Relaxed structures from a DFT study of the reaction GeH3* → GeH2* + H* (decomposition of an adsorbed fragment; the group's H moves to a surface Si atom that is two bonds from its site, and its Ge atom bonds to a surface Si atom that is bonded to its site) at the two atoms of one dimer (Si-GeH3 and Si-H) on otherwise clean Si(001)-2×1, strained by −3.0% in its plane

They can include metastable forms and reference structures, such as a clean host or a free molecule. Learned potentials proposed many of the starting structures, and made any amorphous part.

A slab (GeH36Si112), relaxed in r2SCAN+rVV10 with the first 64 atoms held:
149
Lattice="14.9135 0 0 0 14.9135 0 0 0 25" pbc="T T F"
H 1.864 0.753 6
H 5.593 0.753 6
H 9.321 0.753 6
H 13.049 0.753 6
H 1.864 2.975 6
H 5.593 2.975 6
H 9.321 2.975 6
H 13.049 2.975 6
H 1.864 4.482 6
H 5.593 4.482 6
H 9.321 4.482 6
H 13.049 4.482 6
H 1.864 6.704 6
H 5.593 6.704 6
H 9.321 6.704 6
H 13.049 6.704 6
H 1.864 8.21 6
H 5.593 8.21 6
H 9.321 8.21 6
H 13.049 8.21 6
H 1.864 10.432 6
H 5.593 10.432 6
H 9.321 10.432 6
H 13.049 10.432 6
H 1.864 11.938 6
H 5.593 11.938 6
H 9.321 11.938 6
H 13.049 11.938 6
H 1.864 14.16 6
H 5.593 14.16 6
H 9.321 14.16 6
H 13.049 14.16 6
Si 1.864 1.864 6.993
Si 5.593 1.864 6.993
Si 9.321 1.864 6.993
Si 13.049 1.864 6.993
Si 1.864 5.593 6.993
Si 5.593 5.593 6.993
Si 9.321 5.593 6.993
Si 13.049 5.593 6.993
Si 1.864 9.321 6.993
Si 5.593 9.321 6.993
Si 9.321 9.321 6.993
Si 13.049 9.321 6.993
Si 1.864 13.049 6.993
Si 5.593 13.049 6.993
Si 9.321 13.049 6.993
Si 13.049 13.049 6.993
Si 0 1.864 8.38
Si 3.728 1.864 8.38
Si 7.457 1.864 8.38
Si 11.185 1.864 8.38
Si 0 5.593 8.38
Si 3.728 5.593 8.38
Si 7.457 5.593 8.38
Si 11.185 5.593 8.38
Si 0 9.321 8.38
Si 3.728 9.321 8.38
Si 7.457 9.321 8.38
Si 11.185 9.321 8.38
Si 0 13.049 8.38
Si 3.728 13.049 8.38
Si 7.457 13.049 8.38
Si 11.185 13.049 8.38
Si 3.79 0 9.769
Si 7.442 0 9.768
Si 11.247 0 9.77
Si 14.893 0 9.769
Si 3.752 3.728 9.766
Si 7.401 3.729 9.774
Si 11.201 3.727 9.766
Si 14.857 3.727 9.766
Si 3.789 7.457 9.77
Si 7.425 7.457 9.761
Si 11.242 7.457 9.764
Si 14.896 7.457 9.767
Si 3.752 11.185 9.766
Si 7.402 11.185 9.774
Si 11.202 11.186 9.765
Si 14.857 11.187 9.767
Si 9.333 7.455 11.045
Si 1.886 0 11.064
Si 9.348 -0.001 11.07
Si 1.845 3.729 11.062
Si 9.304 3.731 11.078
Si 1.886 7.457 11.067
Si 1.846 11.186 11.063
Si 9.305 11.178 11.076
Si 5.622 0.001 11.245
Si 5.566 3.733 11.249
Si 13.022 3.719 11.235
Si 13.073 7.457 11.239
Si 5.566 11.182 11.249
Si 13.022 11.195 11.235
Si 13.076 0 11.252
Si 5.615 7.457 11.252
Si 1.864 1.865 12.425
Si 9.322 1.862 12.439
Si 1.865 5.59 12.43
Si 9.284 5.608 12.417
Si 1.865 9.324 12.429
Si 9.284 9.303 12.416
Si 1.865 13.049 12.428
Si 9.324 13.047 12.436
Si 5.59 1.864 12.674
Si 13.044 1.866 12.683
Si 5.598 5.592 12.686
Si 13.061 5.584 12.656
Si 5.598 9.323 12.685
Si 13.06 9.33 12.655
Si 13.045 13.048 12.684
Si 5.59 13.051 12.675
Si 11.092 5.628 13.921
Si 11.091 9.29 13.921
Si 11.096 1.741 14
Si 3.638 1.75 13.977
Si 0.088 1.981 13.976
Si 7.538 1.975 13.983
Si 0.084 5.463 13.975
Si 7.559 5.531 13.976
Si 3.641 5.712 13.981
Si 3.641 9.208 13.979
Si 0.084 9.447 13.973
Si 7.559 9.383 13.975
Si 0.088 12.928 13.979
Si 7.541 12.939 13.979
Si 3.64 13.17 13.98
Si 11.096 13.177 13.999
Si 8.448 0.002 14.733
Si 2.738 3.732 14.728
Si 10.14 3.694 14.741
Si 0.971 7.455 14.707
Si 2.739 11.187 14.729
Si 10.139 11.224 14.741
Si 0.99 14.911 14.722
Si 8.055 7.458 15.203
Si 10.444 7.459 15.215
Si 3.193 0.004 15.515
Si 10.651 0.002 15.535
Si 0.531 3.724 15.519
Si 7.941 3.745 15.492
Si 3.165 7.46 15.505
Si 0.532 11.185 15.519
Si 7.939 11.171 15.491
H 11.059 7.458 16.573
H 5.698 7.466 17.399
Ge 7.225 7.458 17.43
H 7.705 6.216 18.172
H 7.715 8.696 18.172

A slab (GeH36Si112), relaxed in r2SCAN+rVV10 with the first 64 atoms held:
149
Lattice="14.9135 0 0 0 14.9135 0 0 0 25" pbc="T T F"
H 1.864 0.753 6
H 5.593 0.753 6
H 9.321 0.753 6
H 13.049 0.753 6
H 1.864 2.975 6
H 5.593 2.975 6
H 9.321 2.975 6
H 13.049 2.975 6
H 1.864 4.482 6
H 5.593 4.482 6
H 9.321 4.482 6
H 13.049 4.482 6
H 1.864 6.704 6
H 5.593 6.704 6
H 9.321 6.704 6
H 13.049 6.704 6
H 1.864 8.21 6
H 5.593 8.21 6
H 9.321 8.21 6
H 13.049 8.21 6
H 1.864 10.432 6
H 5.593 10.432 6
H 9.321 10.432 6
H 13.049 10.432 6
H 1.864 11.938 6
H 5.593 11.938 6
H 9.321 11.938 6
H 13.049 11.938 6
H 1.864 14.16 6
H 5.593 14.16 6
H 9.321 14.16 6
H 13.049 14.16 6
Si 1.864 1.864 6.993
Si 5.593 1.864 6.993
Si 9.321 1.864 6.993
Si 13.049 1.864 6.993
Si 1.864 5.593 6.993
Si 5.593 5.593 6.993
Si 9.321 5.593 6.993
Si 13.049 5.593 6.993
Si 1.864 9.321 6.993
Si 5.593 9.321 6.993
Si 9.321 9.321 6.993
Si 13.049 9.321 6.993
Si 1.864 13.049 6.993
Si 5.593 13.049 6.993
Si 9.321 13.049 6.993
Si 13.049 13.049 6.993
Si 0 1.864 8.38
Si 3.728 1.864 8.38
Si 7.457 1.864 8.38
Si 11.185 1.864 8.38
Si 0 5.593 8.38
Si 3.728 5.593 8.38
Si 7.457 5.593 8.38
Si 11.185 5.593 8.38
Si 0 9.321 8.38
Si 3.728 9.321 8.38
Si 7.457 9.321 8.38
Si 11.185 9.321 8.38
Si 0 13.049 8.38
Si 3.728 13.049 8.38
Si 7.457 13.049 8.38
Si 11.185 13.049 8.38
Si 3.748 0 9.768
Si 7.394 0 9.771
Si 11.2 0 9.769
Si 14.851 0 9.77
Si 3.785 3.726 9.766
Si 7.44 3.728 9.766
Si 11.243 3.728 9.773
Si 14.89 3.729 9.766
Si 3.746 7.457 9.765
Si 7.399 7.457 9.764
Si 11.218 7.457 9.76
Si 14.853 7.457 9.771
Si 3.786 11.187 9.766
Si 7.441 11.186 9.766
Si 11.244 11.185 9.773
Si 14.891 11.185 9.767
Si 9.309 7.456 11.043
Si 1.841 0.001 11.064
Si 9.293 -0.001 11.071
Si 1.883 3.729 11.063
Si 9.34 3.732 11.073
Si 1.842 7.458 11.066
Si 1.884 11.187 11.062
Si 9.342 11.183 11.074
Si 13.019 -0.001 11.247
Si 5.618 3.719 11.236
Si 13.076 3.731 11.25
Si 5.567 7.457 11.236
Si 5.619 11.194 11.236
Si 5.565 0 11.252
Si 13.026 7.456 11.253
Si 13.077 11.181 11.25
Si 1.863 1.866 12.427
Si 9.321 1.865 12.435
Si 1.865 5.592 12.428
Si 9.363 5.606 12.412
Si 1.865 9.324 12.428
Si 9.365 9.307 12.409
Si 1.865 13.05 12.427
Si 9.321 13.049 12.441
Si 5.596 1.866 12.683
Si 13.05 1.863 12.677
Si 5.577 5.586 12.655
Si 13.043 5.59 12.687
Si 5.577 9.327 12.655
Si 13.044 9.322 12.687
Si 5.597 13.048 12.683
Si 13.051 13.048 12.677
Si 7.551 5.632 13.908
Si 7.553 9.284 13.904
Si 0.089 1.745 13.981
Si 7.545 1.741 13.994
Si 3.64 1.985 13.978
Si 11.1 1.975 13.983
Si 3.641 5.47 13.977
Si 11.082 5.526 13.98
Si 0.088 5.706 13.977
Si 0.089 9.201 13.978
Si 3.642 9.445 13.978
Si 11.082 9.385 13.978
Si 3.642 12.931 13.978
Si 11.103 12.936 13.988
Si 0.09 13.163 13.978
Si 7.543 13.175 13.999
Si 2.737 0.001 14.72
Si 0.991 3.726 14.727
Si 8.5 3.698 14.732
Si 2.749 7.457 14.721
Si 0.993 11.18 14.724
Si 8.5 11.219 14.732
Si 10.193 14.912 14.732
Si 8.176 7.459 15.218
Si 10.571 7.456 15.19
Si 7.99 0.003 15.531
Si 3.197 3.728 15.519
Si 10.696 3.743 15.497
Si 0.546 7.453 15.511
Si 3.199 11.187 15.519
Si 10.695 11.165 15.498
Si 0.536 14.91 15.514
H 11.108 7.458 16.583
H 5.497 7.485 16.953
Ge 6.994 7.466 17.273
H 7.3 6.216 18.091
H 7.331 8.707 18.094

A slab (GeH38Si112), relaxed in r2SCAN+rVV10 with the first 64 atoms held:
151
Lattice="14.9135 0 0 0 14.9135 0 0 0 25" pbc="T T F"
H 1.864 0.753 6
H 5.593 0.753 6
H 9.321 0.753 6
H 13.049 0.753 6
H 1.864 2.975 6
H 5.593 2.975 6
H 9.321 2.975 6
H 13.049 2.975 6
H 1.864 4.482 6
H 5.593 4.482 6
H 9.321 4.482 6
H 13.049 4.482 6
H 1.864 6.704 6
H 5.593 6.704 6
H 9.321 6.704 6
H 13.049 6.704 6
H 1.864 8.21 6
H 5.593 8.21 6
H 9.321 8.21 6
H 13.049 8.21 6
H 1.864 10.432 6
H 5.593 10.432 6
H 9.321 10.432 6
H 13.049 10.432 6
H 1.864 11.938 6
H 5.593 11.938 6
H 9.321 11.938 6
H 13.049 11.938 6
H 1.864 14.16 6
H 5.593 14.16 6
H 9.321 14.16 6
H 13.049 14.16 6
Si 1.864 1.864 6.993
Si 5.593 1.864 6.993
Si 9.321 1.864 6.993
Si 13.049 1.864 6.993
Si 1.864 5.593 6.993
Si 5.593 5.593 6.993
Si 9.321 5.593 6.993
Si 13.049 5.593 6.993
Si 1.864 9.321 6.993
Si 5.593 9.321 6.993
Si 9.321 9.321 6.993
Si 13.049 9.321 6.993
Si 1.864 13.049 6.993
Si 5.593 13.049 6.993
Si 9.321 13.049 6.993
Si 13.049 13.049 6.993
Si 0 1.864 8.38
Si 3.728 1.864 8.38
Si 7.457 1.864 8.38
Si 11.185 1.864 8.38
Si 0 5.593 8.38
Si 3.728 5.593 8.38
Si 7.457 5.593 8.38
Si 11.185 5.593 8.38
Si 0 9.321 8.38
Si 3.728 9.321 8.38
Si 7.457 9.321 8.38
Si 11.185 9.321 8.38
Si 0 13.049 8.38
Si 3.728 13.049 8.38
Si 7.457 13.049 8.38
Si 11.185 13.049 8.38
Si 3.753 0 9.768
Si 7.399 0 9.773
Si 3.778 3.723 9.759
Si 7.445 3.732 9.77
Si 11.222 3.734 9.779
Si 14.897 3.725 9.759
Si 3.749 7.457 9.764
Si 7.402 7.456 9.769
Si 11.216 7.455 9.764
Si 14.856 7.458 9.766
Si 3.78 11.191 9.758
Si 7.459 11.184 9.776
Si 11.229 11.182 9.783
Si 14.895 11.188 9.762
Si 11.201 14.912 9.767
Si 14.856 14.911 9.766
Si 1.845 0 11.061
Si 9.3 0.005 11.076
Si 1.883 3.727 11.063
Si 9.33 3.778 11.11
Si 9.31 7.445 11.059
Si 1.844 7.458 11.063
Si 9.344 11.149 11.127
Si 1.885 11.187 11.062
Si 5.607 3.704 11.218
Si 13.077 3.717 11.222
Si 5.567 7.455 11.237
Si 13.033 7.461 11.245
Si 5.614 11.212 11.213
Si 13.08 11.193 11.235
Si 13.024 14.902 11.237
Si 5.568 0.004 11.252
Si 1.863 1.862 12.426
Si 9.283 1.883 12.418
Si 1.862 5.592 12.425
Si 1.864 9.323 12.425
Si 1.865 13.051 12.425
Si 9.32 5.651 12.495
Si 9.357 9.251 12.48
Si 9.322 13.051 12.453
Si 5.569 5.563 12.628
Si 13.07 5.571 12.644
Si 5.565 9.356 12.62
Si 5.598 1.863 12.684
Si 13.066 1.855 12.653
Si 13.056 9.341 12.664
Si 13.049 13.048 12.681
Si 5.594 13.051 12.68
Si 11.094 1.889 13.913
Si 7.494 5.593 13.944
Si 7.502 9.298 13.916
Si 0.088 1.739 13.978
Si 7.56 1.799 13.978
Si 3.64 1.984 13.973
Si 3.647 5.462 13.96
Si 11.138 5.588 13.955
Si 0.087 5.709 13.971
Si 0.088 9.203 13.973
Si 11.125 9.374 13.991
Si 3.648 9.454 13.964
Si 3.639 12.933 13.977
Si 11.105 12.927 14.006
Si 0.09 13.164 13.977
Si 7.536 13.182 14.006
Si 2.735 0.003 14.72
Si 0.985 3.726 14.716
Si 2.771 7.457 14.691
Si 0.993 11.181 14.72
Si 8.483 11.224 14.744
Si 10.138 14.877 14.739
Si 8.088 3.715 15.198
Si 10.484 3.726 15.212
Si 7.443 7.458 15.34
Si 11.203 7.467 15.326
Si 7.94 0.034 15.516
Si 3.188 3.729 15.509
Si 0.57 7.456 15.499
Si 3.198 11.187 15.514
Si 10.681 11.154 15.492
Si 0.531 14.909 15.516
H 6.148 7.49 16.086
H 12.469 7.456 16.121
H 7.538 3.722 16.584
H 11.071 3.686 16.582
Ge 9.327 7.432 16.778
H 9.308 6.159 17.629
H 9.31 8.639 17.717

A slab (GeH36Si112), relaxed in r2SCAN+rVV10 with the first 64 atoms held:
149
Lattice="14.9135 0 0 0 14.9135 0 0 0 25" pbc="T T F"
H 1.864 0.753 6
H 5.593 0.753 6
H 9.321 0.753 6
H 13.049 0.753 6
H 1.864 2.975 6
H 5.593 2.975 6
H 9.321 2.975 6
H 13.049 2.975 6
H 1.864 4.482 6
H 5.593 4.482 6
H 9.321 4.482 6
H 13.049 4.482 6
H 1.864 6.704 6
H 5.593 6.704 6
H 9.321 6.704 6
H 13.049 6.704 6
H 1.864 8.21 6
H 5.593 8.21 6
H 9.321 8.21 6
H 13.049 8.21 6
H 1.864 10.432 6
H 5.593 10.432 6
H 9.321 10.432 6
H 13.049 10.432 6
H 1.864 11.938 6
H 5.593 11.938 6
H 9.321 11.938 6
H 13.049 11.938 6
H 1.864 14.16 6
H 5.593 14.16 6
H 9.321 14.16 6
H 13.049 14.16 6
Si 1.864 1.864 6.993
Si 5.593 1.864 6.993
Si 9.321 1.864 6.993
Si 13.049 1.864 6.993
Si 1.864 5.593 6.993
Si 5.593 5.593 6.993
Si 9.321 5.593 6.993
Si 13.049 5.593 6.993
Si 1.864 9.321 6.993
Si 5.593 9.321 6.993
Si 9.321 9.321 6.993
Si 13.049 9.321 6.993
Si 1.864 13.049 6.993
Si 5.593 13.049 6.993
Si 9.321 13.049 6.993
Si 13.049 13.049 6.993
Si 0 1.864 8.38
Si 3.728 1.864 8.38
Si 7.457 1.864 8.38
Si 11.185 1.864 8.38
Si 0 5.593 8.38
Si 3.728 5.593 8.38
Si 7.457 5.593 8.38
Si 11.185 5.593 8.38
Si 0 9.321 8.38
Si 3.728 9.321 8.38
Si 7.457 9.321 8.38
Si 11.185 9.321 8.38
Si 0 13.049 8.38
Si 3.728 13.049 8.38
Si 7.457 13.049 8.38
Si 11.185 13.049 8.38
Si 3.753 -0.001 9.767
Si 7.399 0.001 9.772
Si 11.201 -0.001 9.767
Si 3.781 3.724 9.758
Si 7.451 3.732 9.773
Si 11.225 3.733 9.778
Si 14.899 3.725 9.758
Si 3.746 7.457 9.763
Si 7.4 7.456 9.768
Si 11.21 7.456 9.769
Si 14.855 7.458 9.766
Si 3.78 11.19 9.758
Si 7.457 11.183 9.774
Si 11.231 11.181 9.781
Si 14.896 11.188 9.762
Si 14.857 14.911 9.766
Si 1.845 0 11.061
Si 9.3 0.007 11.075
Si 1.885 3.728 11.063
Si 9.339 3.773 11.117
Si 9.302 7.449 11.068
Si 1.842 7.459 11.063
Si 1.884 11.186 11.062
Si 9.344 11.151 11.121
Si 5.567 0.001 11.249
Si 5.61 3.703 11.217
Si 13.079 3.718 11.221
Si 5.564 7.456 11.235
Si 13.03 7.463 11.245
Si 5.614 11.211 11.213
Si 13.08 11.194 11.235
Si 13.025 14.903 11.236
Si 1.866 1.863 12.425
Si 9.283 1.88 12.43
Si 1.864 5.593 12.424
Si 1.863 9.323 12.427
Si 1.865 13.051 12.425
Si 9.319 13.051 12.445
Si 9.323 5.647 12.501
Si 9.354 9.26 12.484
Si 5.567 5.564 12.624
Si 13.075 5.572 12.641
Si 5.563 9.354 12.62
Si 5.598 1.86 12.681
Si 13.072 1.856 12.652
Si 13.056 9.343 12.664
Si 5.595 13.049 12.678
Si 13.049 13.049 12.68
Si 11.109 1.889 13.923
Si 7.485 5.588 13.949
Si 7.491 9.301 13.929
Si 0.092 1.737 13.978
Si 7.553 1.789 13.981
Si 3.643 1.982 13.973
Si 3.648 5.463 13.96
Si 11.148 5.6 13.958
Si 0.09 5.709 13.971
Si 0.086 9.201 13.975
Si 11.123 9.383 13.992
Si 3.648 9.455 13.965
Si 3.641 12.933 13.976
Si 11.101 12.931 13.997
Si 0.091 13.164 13.976
Si 7.539 13.179 13.999
Si 2.739 0.002 14.721
Si 0.99 3.725 14.713
Si 2.777 7.458 14.696
Si 0.994 11.18 14.719
Si 8.481 11.221 14.745
Si 10.137 14.879 14.738
Si 8.071 3.708 15.198
Si 10.458 3.732 15.162
Si 7.493 7.455 15.312
Si 11.219 7.478 15.327
Si 7.939 0.025 15.518
Si 3.193 3.729 15.507
Si 0.573 7.455 15.5
Si 3.198 11.188 15.514
Si 10.682 11.163 15.493
Si 0.536 14.907 15.516
H 12.492 7.472 16.118
H 7.535 3.719 16.589
Ge 9.337 7.436 16.79
H 9.325 6.161 17.636
H 9.316 8.649 17.719

A slab (GeH36Si112), relaxed in r2SCAN+rVV10 with the first 64 atoms held:
149
Lattice="14.9135 0 0 0 14.9135 0 0 0 25" pbc="T T F"
H 1.864 0.753 6
H 5.593 0.753 6
H 9.321 0.753 6
H 13.049 0.753 6
H 1.864 2.975 6
H 5.593 2.975 6
H 9.321 2.975 6
H 13.049 2.975 6
H 1.864 4.482 6
H 5.593 4.482 6
H 9.321 4.482 6
H 13.049 4.482 6
H 1.864 6.704 6
H 5.593 6.704 6
H 9.321 6.704 6
H 13.049 6.704 6
H 1.864 8.21 6
H 5.593 8.21 6
H 9.321 8.21 6
H 13.049 8.21 6
H 1.864 10.432 6
H 5.593 10.432 6
H 9.321 10.432 6
H 13.049 10.432 6
H 1.864 11.938 6
H 5.593 11.938 6
H 9.321 11.938 6
H 13.049 11.938 6
H 1.864 14.16 6
H 5.593 14.16 6
H 9.321 14.16 6
H 13.049 14.16 6
Si 1.864 1.864 6.993
Si 5.593 1.864 6.993
Si 9.321 1.864 6.993
Si 13.049 1.864 6.993
Si 1.864 5.593 6.993
Si 5.593 5.593 6.993
Si 9.321 5.593 6.993
Si 13.049 5.593 6.993
Si 1.864 9.321 6.993
Si 5.593 9.321 6.993
Si 9.321 9.321 6.993
Si 13.049 9.321 6.993
Si 1.864 13.049 6.993
Si 5.593 13.049 6.993
Si 9.321 13.049 6.993
Si 13.049 13.049 6.993
Si 0 1.864 8.38
Si 3.728 1.864 8.38
Si 7.457 1.864 8.38
Si 11.185 1.864 8.38
Si 0 5.593 8.38
Si 3.728 5.593 8.38
Si 7.457 5.593 8.38
Si 11.185 5.593 8.38
Si 0 9.321 8.38
Si 3.728 9.321 8.38
Si 7.457 9.321 8.38
Si 11.185 9.321 8.38
Si 0 13.049 8.38
Si 3.728 13.049 8.38
Si 7.457 13.049 8.38
Si 11.185 13.049 8.38
Si 11.236 7.472 9.748
Si 3.76 0.006 9.774
Si 11.193 0.005 9.79
Si 14.856 0.005 9.766
Si 3.772 3.722 9.757
Si 7.423 3.727 9.754
Si 11.249 3.712 9.763
Si 14.883 3.726 9.773
Si 3.755 7.462 9.759
Si 7.412 7.461 9.767
Si 14.876 7.454 9.758
Si 3.775 11.182 9.767
Si 7.422 11.184 9.767
Si 11.211 11.178 9.783
Si 14.875 11.187 9.765
Si 7.43 14.908 9.796
Si 9.332 3.679 11.027
Si 9.338 7.465 11.033
Si 1.846 0.007 11.062
Si 1.881 3.73 11.066
Si 1.856 7.45 11.065
Si 9.305 11.143 11.101
Si 1.868 11.186 11.058
Si 9.314 0.017 11.159
Si 13.031 0.036 11.245
Si 5.597 3.72 11.217
Si 13.053 7.435 11.221
Si 5.571 7.465 11.229
Si 5.604 11.18 11.245
Si 13.051 11.191 11.246
Si 5.587 0.029 11.257
Si 13.069 3.722 11.259
Si 9.473 5.573 12.291
Si 1.848 1.867 12.432
Si 1.896 5.591 12.437
Si 1.849 9.322 12.417
Si 1.858 13.051 12.416
Si 9.311 1.905 12.524
Si 9.242 9.276 12.475
Si 9.325 12.996 12.477
Si 5.597 5.587 12.616
Si 13.077 9.301 12.634
Si 5.602 1.894 12.705
Si 12.995 1.876 12.721
Si 13.057 5.594 12.675
Si 5.57 9.313 12.684
Si 5.552 13.061 12.652
Si 13.071 13.073 12.653
Si 7.666 5.588 13.658
Si 11.102 5.469 13.949
Si 11.113 9.22 13.898
Si 0.066 1.748 13.978
Si 3.632 1.997 13.976
Si 3.685 5.472 13.986
Si 0.102 5.703 13.962
Si 0.084 9.186 13.979
Si 3.616 9.443 13.965
Si 3.621 12.934 13.973
Si 7.493 13.059 13.952
Si 0.091 13.177 13.974
Si 11.159 13.225 14.004
Si 11.047 1.986 14.057
Si 7.506 2.06 14.104
Si 7.481 9.241 14.053
Si 2.736 0.013 14.718
Si 0.988 3.722 14.723
Si 2.751 7.446 14.715
Si 0.97 11.181 14.711
Si 10.394 11.216 14.739
Si 8.469 0.079 14.782
Si 8.32 3.978 15.224
Si 8.098 7.271 15.205
Si 10.487 7.362 15.174
Si 8.071 11.188 15.211
Si 10.677 0.095 15.445
Si 0.536 0.006 15.512
Si 3.194 3.733 15.518
Si 0.549 7.438 15.51
Si 3.174 11.185 15.508
Si 10.723 3.789 15.556
H 11.079 7.421 16.542
H 5.757 5.552 16.673
H 7.742 11.231 16.662
Ge 7.292 5.57 16.777
H 7.678 5.645 18.261

A slab (GeH36Si112), relaxed in r2SCAN+rVV10 with the first 64 atoms held:
149
Lattice="14.9135 0 0 0 14.9135 0 0 0 25" pbc="T T F"
H 1.864 0.753 6
H 5.593 0.753 6
H 9.321 0.753 6
H 13.049 0.753 6
H 1.864 2.975 6
H 5.593 2.975 6
H 9.321 2.975 6
H 13.049 2.975 6
H 1.864 4.482 6
H 5.593 4.482 6
H 9.321 4.482 6
H 13.049 4.482 6
H 1.864 6.704 6
H 5.593 6.704 6
H 9.321 6.704 6
H 13.049 6.704 6
H 1.864 8.21 6
H 5.593 8.21 6
H 9.321 8.21 6
H 13.049 8.21 6
H 1.864 10.432 6
H 5.593 10.432 6
H 9.321 10.432 6
H 13.049 10.432 6
H 1.864 11.938 6
H 5.593 11.938 6
H 9.321 11.938 6
H 13.049 11.938 6
H 1.864 14.16 6
H 5.593 14.16 6
H 9.321 14.16 6
H 13.049 14.16 6
Si 1.864 1.864 6.993
Si 5.593 1.864 6.993
Si 9.321 1.864 6.993
Si 13.049 1.864 6.993
Si 1.864 5.593 6.993
Si 5.593 5.593 6.993
Si 9.321 5.593 6.993
Si 13.049 5.593 6.993
Si 1.864 9.321 6.993
Si 5.593 9.321 6.993
Si 9.321 9.321 6.993
Si 13.049 9.321 6.993
Si 1.864 13.049 6.993
Si 5.593 13.049 6.993
Si 9.321 13.049 6.993
Si 13.049 13.049 6.993
Si 0 1.864 8.38
Si 3.728 1.864 8.38
Si 7.457 1.864 8.38
Si 11.185 1.864 8.38
Si 0 5.593 8.38
Si 3.728 5.593 8.38
Si 7.457 5.593 8.38
Si 11.185 5.593 8.38
Si 0 9.321 8.38
Si 3.728 9.321 8.38
Si 7.457 9.321 8.38
Si 11.185 9.321 8.38
Si 0 13.049 8.38
Si 3.728 13.049 8.38
Si 7.457 13.049 8.38
Si 11.185 13.049 8.38
Si 11.232 7.472 9.749
Si 3.76 0.005 9.772
Si 11.176 0.005 9.788
Si 14.855 0.006 9.763
Si 3.789 3.72 9.76
Si 7.449 3.721 9.771
Si 11.265 3.714 9.758
Si 14.9 3.728 9.772
Si 3.75 7.461 9.755
Si 7.41 7.463 9.766
Si 14.871 7.455 9.76
Si 3.777 11.183 9.769
Si 7.416 11.183 9.766
Si 11.204 11.177 9.782
Si 14.878 11.186 9.762
Si 7.412 14.912 9.789
Si 9.372 3.665 11.049
Si 9.336 7.473 11.037
Si 1.844 0.006 11.058
Si 1.896 3.731 11.068
Si 1.853 7.45 11.063
Si 9.296 11.148 11.1
Si 1.868 11.188 11.059
Si 9.291 0.022 11.151
Si 13.02 0.037 11.23
Si 5.613 3.704 11.228
Si 13.046 7.443 11.225
Si 5.563 7.462 11.221
Si 13.051 11.185 11.234
Si 5.575 0.023 11.265
Si 13.084 3.731 11.251
Si 5.603 11.185 11.251
Si 9.465 5.577 12.287
Si 1.856 1.864 12.428
Si 1.898 5.593 12.44
Si 1.844 9.321 12.414
Si 1.852 13.054 12.417
Si 9.232 9.287 12.484
Si 9.244 13.008 12.461
Si 9.27 1.888 12.556
Si 5.592 5.585 12.606
Si 13.066 9.311 12.644
Si 13.085 13.073 12.625
Si 5.618 1.881 12.727
Si 13.022 1.878 12.7
Si 13.066 5.598 12.674
Si 5.563 9.307 12.674
Si 5.566 13.059 12.669
Si 7.655 5.568 13.651
Si 11.101 5.523 13.935
Si 11.106 9.254 13.921
Si 11.145 13.164 13.924
Si 0.078 1.751 13.976
Si 3.635 1.983 13.977
Si 3.689 5.469 13.988
Si 0.105 5.709 13.967
Si 0.081 9.189 13.977
Si 3.612 9.439 13.959
Si 3.619 12.936 13.97
Si 0.084 13.18 13.976
Si 7.489 13.151 13.996
Si 7.524 1.903 14.132
Si 11.099 2.074 14.059
Si 7.463 9.224 14.052
Si 2.725 0.007 14.723
Si 0.995 3.728 14.721
Si 2.752 7.442 14.715
Si 0.967 11.183 14.708
Si 10.292 11.227 14.741
Si 10.092 0.136 14.759
Si 8.204 3.915 15.198
Si 8.083 7.25 15.202
Si 10.47 7.39 15.182
Si 7.966 11.204 15.191
Si 0.52 0.008 15.518
Si 7.901 0.011 15.511
Si 3.197 3.725 15.513
Si 10.617 3.845 15.508
Si 0.548 7.445 15.514
Si 3.169 11.184 15.501
H 11.066 7.43 16.548
H 5.742 5.573 16.719
H 7.68 11.219 16.653
Ge 7.279 5.548 16.775
H 7.709 5.616 18.247
